Relaxed structures: Ge/Si0.28125Ge0.71875 on Si(110)

Each layer is strained to the substrate's lattice, and an alloy is one quasirandom cell.

A superlattice of the two layers (Ge110Si18), relaxed in r2SCAN:
128
Lattice="7.682 0 0 0 10.864 0 0 0 32.3363" pbc="T T T"
Ge 0 0.045 0.998
Ge 3.843 0.028 1.032
Ge 1.921 4.043 1.015
Ge 5.762 4.042 1.034
Ge 3.844 5.454 1.029
Ge 7.68 5.457 1.024
Ge 1.918 9.49 1.042
Ge 5.765 9.486 1.02
Ge 0.001 1.334 3.057
Ge 3.841 1.338 3.069
Ge 1.92 2.747 3.066
Ge 5.763 2.744 3.077
Ge 0.002 6.761 3.068
Ge 3.84 6.765 3.068
Ge 1.918 8.175 3.074
Ge 5.765 8.173 3.06
Ge 0.001 0.027 5.102
Ge 3.841 0.026 5.107
Ge 1.921 4.05 5.11
Ge 5.762 4.051 5.115
Ge 0 5.459 5.112
Ge 3.842 5.461 5.111
Ge 1.921 9.481 5.113
Ge 5.762 9.48 5.104
Ge 0 1.332 7.149
Ge 3.842 1.333 7.15
Ge 1.921 2.742 7.151
Ge 5.762 2.742 7.154
Ge 0 6.767 7.152
Ge 3.842 6.767 7.152
Ge 1.92 8.175 7.153
Ge 5.762 8.177 7.151
Ge 0 0.029 9.196
Ge 3.841 0.027 9.191
Ge 1.92 4.049 9.193
Ge 5.762 4.049 9.195
Ge 0 5.459 9.193
Ge 3.841 5.458 9.191
Ge 1.92 9.484 9.19
Ge 5.762 9.482 9.196
Ge 0.001 1.335 11.243
Ge 3.841 1.333 11.231
Ge 1.922 2.746 11.239
Ge 5.761 2.742 11.236
Ge 0.001 6.767 11.233
Ge 3.84 6.764 11.232
Ge 1.921 8.177 11.229
Ge 5.761 8.174 11.239
Ge 3.844 0.031 13.274
Ge 7.679 0.026 13.287
Ge 5.761 4.047 13.276
Ge 1.92 4.051 13.284
Ge 3.844 5.464 13.278
Ge 7.678 5.458 13.272
Ge 1.921 9.484 13.269
Ge 5.761 9.478 13.284
Ge 3.849 1.342 15.313
Ge 7.672 1.314 15.346
Ge 1.911 2.731 15.32
Ge 5.77 2.76 15.331
Ge 3.848 6.774 15.318
Ge 7.675 6.759 15.314
Ge 1.912 8.168 15.3
Ge 5.77 8.2 15.349
Si 5.769 4.057 17.321
Ge 3.863 5.418 17.325
Ge 1.883 9.507 17.312
Si 5.795 9.518 17.337
Ge 3.862 10.856 17.324
Si 7.66 0.023 17.353
Ge 1.912 4.028 17.366
Ge 7.659 5.45 17.359
Si 0.011 1.332 19.304
Ge 3.828 1.328 19.346
Si 1.896 2.676 19.323
Ge 5.786 2.718 19.284
Ge 3.856 6.787 19.316
Si 7.666 6.794 19.323
Ge 1.892 8.153 19.315
Ge 5.789 8.21 19.332
Ge 7.653 0.053 21.328
Ge 1.902 4.019 21.29
Ge 5.778 4.04 21.313
Ge 3.84 5.43 21.317
Ge 7.681 5.471 21.288
Ge 1.932 9.519 21.318
Si 5.751 9.523 21.323
Si 3.868 10.862 21.319
Ge 3.853 1.315 23.303
Ge 1.889 2.693 23.325
Ge 3.85 6.775 23.331
Ge 7.672 6.773 23.324
Ge 1.916 8.173 23.326
Ge 5.766 8.222 23.325
Si 7.67 1.316 23.355
Ge 5.794 2.728 23.351
Si 7.658 0.039 25.325
Si 5.769 4.049 25.328
Ge 3.865 5.414 25.332
Ge 1.881 9.514 25.331
Si 5.796 9.521 25.328
Ge 3.863 10.857 25.334
Ge 1.913 4.021 25.356
Ge 7.657 5.447 25.358
Si 0.011 1.333 27.29
Si 1.895 2.678 27.32
Ge 5.789 2.72 27.296
Ge 3.856 6.787 27.321
Si 7.666 6.788 27.326
Ge 1.89 8.151 27.328
Ge 5.793 8.209 27.321
Ge 3.829 1.332 27.353
Ge 7.657 0.054 29.314
Ge 1.902 4.019 29.284
Ge 5.779 4.044 29.322
Ge 3.837 5.426 29.32
Ge 0.003 5.473 29.297
Ge 1.931 9.517 29.33
Si 5.753 9.525 29.312
Si 3.865 10.856 29.321
Ge 3.846 1.306 31.308
Si 7.681 1.333 31.33
Ge 1.899 2.704 31.324
Ge 5.786 2.709 31.343
Ge 3.844 6.77 31.333
Ge 7.679 6.782 31.33
Ge 1.924 8.181 31.348
Ge 5.759 8.201 31.296
